Relaxed structures: P213 RhSi(100) on P42/mnm IrO2(110)

2 cells of RhSi(100) on 2 of IrO2(110), with [011] along [001]; the film is strained by −4.4% and −4.5% in the plane and +7.8% along its normal. The learned potential PET-MAD placed the film on the substrate, for up to three pairs of terminations. DFT then relaxed up to 6 Å on each side of the interface, with the rest of the substrate held and the rest of the film rigid, and the same atoms of each slab alone.

The interface (16 Ir, 32 O, 20 Rh and 20 Si atoms), relaxed in r2SCAN+rVV10:
88
Lattice="6.3177 0 0 0 6.3217 0 0 0 38.4" pbc="T T F"
O 0 0.018 7.028
O 3.158 0.018 7.028
O 1.579 1.975 8.141
O 4.738 1.975 8.141
O 1.58 4.38 8.136
O 4.739 4.38 8.136
Ir 1.58 0.017 8.176
Ir 4.739 0.017 8.176
Ir 0 3.179 8.261
Ir 3.159 3.179 8.261
O 3.158 0.012 9.427
O 6.317 0.012 9.427
O 0 3.142 10.178
O 3.158 3.142 10.178
O 1.579 1.211 11.373
O 4.738 1.211 11.373
Ir 1.579 3.159 11.376
Ir 4.738 3.159 11.376
O 1.58 5.105 11.365
O 4.739 5.105 11.365
Ir 0 6.32 11.371
Ir 3.159 6.32 11.371
O 0 3.161 12.596
O 3.159 3.161 12.596
O 0 0 13.339
O 3.159 0 13.339
O 4.739 1.949 14.544
Ir 3.163 3.162 14.537
Ir 6.317 3.161 14.548
O 1.58 4.373 14.545
O 4.74 4.373 14.54
Ir 1.583 0.002 14.559
Ir 4.735 0.001 14.559
O 1.58 1.95 14.552
O 3.151 0.002 15.753
O 0.008 6.298 15.774
O 3.172 3.178 16.478
O 6.31 3.153 16.491
O 4.728 1.221 17.749
Ir 1.594 3.154 17.67
Ir 4.73 3.169 17.696
O 1.585 1.206 17.814
O 1.573 5.107 17.824
O 4.748 5.111 17.775
Ir 6.308 0.006 17.86
Ir 3.165 6.315 17.882
O 3.133 3.14 18.869
O 0.038 3.148 18.958
Si 3.573 6.146 20.248
Rh 5.909 0.681 20.409
Si 0.47 2.975 20.588
Rh 2.75 3.899 20.704
Si 1.069 5.423 21.265
Si 4.221 2.109 21.404
Rh 2.023 1.321 21.618
Rh 5.228 4.518 21.659
Rh 6.053 2.204 22.963
Rh 2.899 5.385 23.009
Si 5.15 0.045 23.089
Si 2.002 3.227 23.066
Si 1.353 0.648 23.911
Si 4.521 3.812 23.915
Rh 3.532 1.554 24.061
Rh 0.385 4.694 24.088
Rh 5.81 0.682 25.481
Rh 2.655 3.834 25.487
Si 0.408 2.847 25.634
Si 3.563 6.005 25.61
Si 4.177 2.232 26.443
Si 1.018 5.393 26.443
Rh 2.015 1.329 26.577
Rh 5.174 4.49 26.577
Rh 6.031 2.176 27.969
Rh 2.872 5.337 27.969
Si 5.119 0.008 28.145
Si 1.96 3.168 28.145
Si 1.363 0.629 28.993
Rh 3.522 1.551 29.023
Si 4.522 3.79 28.993
Rh 0.363 4.712 29.023
Rh 5.769 0.709 30.452
Rh 2.61 3.87 30.452
Si 0.397 2.861 30.733
Si 3.555 6.022 30.733
Rh 2.025 1.283 31.423
Si 4.196 2.281 31.405
Rh 5.183 4.444 31.423
Si 1.037 5.442 31.405

The strained slab of P213 RhSi(100) alone (20 Rh and 20 Si atoms), relaxed in r2SCAN+rVV10:
40
Lattice="6.3177 0 0 0 6.3217 0 0 0 24" pbc="T T F"
Rh 5.77 0.748 6.608
Rh 2.611 3.909 6.608
Si 0.478 2.906 6.666
Si 3.637 6.067 6.666
Si 4.192 2.293 7.381
Si 1.034 5.454 7.383
Rh 2.056 1.322 7.584
Rh 5.215 4.483 7.584
Si 5.181 0.098 9.037
Rh 6.111 2.267 9.018
Si 2.022 3.259 9.037
Rh 2.952 5.428 9.018
Si 1.397 0.703 9.932
Si 4.556 3.864 9.933
Rh 3.571 1.626 10.018
Rh 0.412 4.787 10.017
Rh 5.819 0.713 11.462
Rh 2.66 3.874 11.462
Si 0.422 2.888 11.566
Si 3.581 6.049 11.567
Si 4.196 2.267 12.396
Si 1.038 5.428 12.396
Rh 2.034 1.365 12.53
Rh 5.193 4.526 12.53
Rh 6.05 2.211 13.921
Rh 2.891 5.372 13.921
Si 5.138 0.043 14.098
Si 1.98 3.204 14.098
Si 1.382 0.664 14.946
Si 4.541 3.825 14.946
Rh 3.541 1.586 14.976
Rh 0.382 4.747 14.976
Rh 5.788 0.744 16.404
Rh 2.629 3.905 16.404
Si 0.416 2.896 16.685
Si 3.574 6.057 16.685
Rh 2.044 1.318 17.375
Si 4.215 2.316 17.358
Rh 5.202 4.479 17.375
Si 1.056 5.477 17.358
